Relaxed surfaces of ZnMg3O4 (I4/mmm)

Miller indices refer to the conventional cell with roughly a = 4.2 Å, c = 8.4 Å. A slab's termination, or an adsorbate's site, needn't be the most stable one. Unless it was free, the lattice is the bulk crystal's, which may come from another functional.

A (001) slab (9 Mg, 12 O and 3 Zn atoms), relaxed in r2SCAN+rVV10 with the first 8 atoms held:
24
Lattice="4.2089 0 0 0 4.2089 0 0 0 24.8986" pbc="T T F"
Mg 0 0 11.377
O 2.104 0 11.377
O 0 2.104 11.377
Zn 2.104 2.104 11.377
O 0 0 13.451
Mg 2.104 0 13.486
Mg 0 2.104 13.486
O 2.104 2.104 13.521
O 2.104 0 7.141
O 0 2.104 7.141
Zn 0 0 7.183
Mg 2.104 2.104 7.155
O 2.104 2.104 9.232
O 0 0 9.305
Mg 2.104 0 9.264
Mg 0 2.104 9.264
Zn 0 0 15.606
O 2.104 0 15.589
O 0 2.104 15.589
Mg 2.104 2.104 15.6
Mg 2.104 0 17.671
Mg 0 2.104 17.671
O 2.104 2.104 17.698
O 0 0 17.766
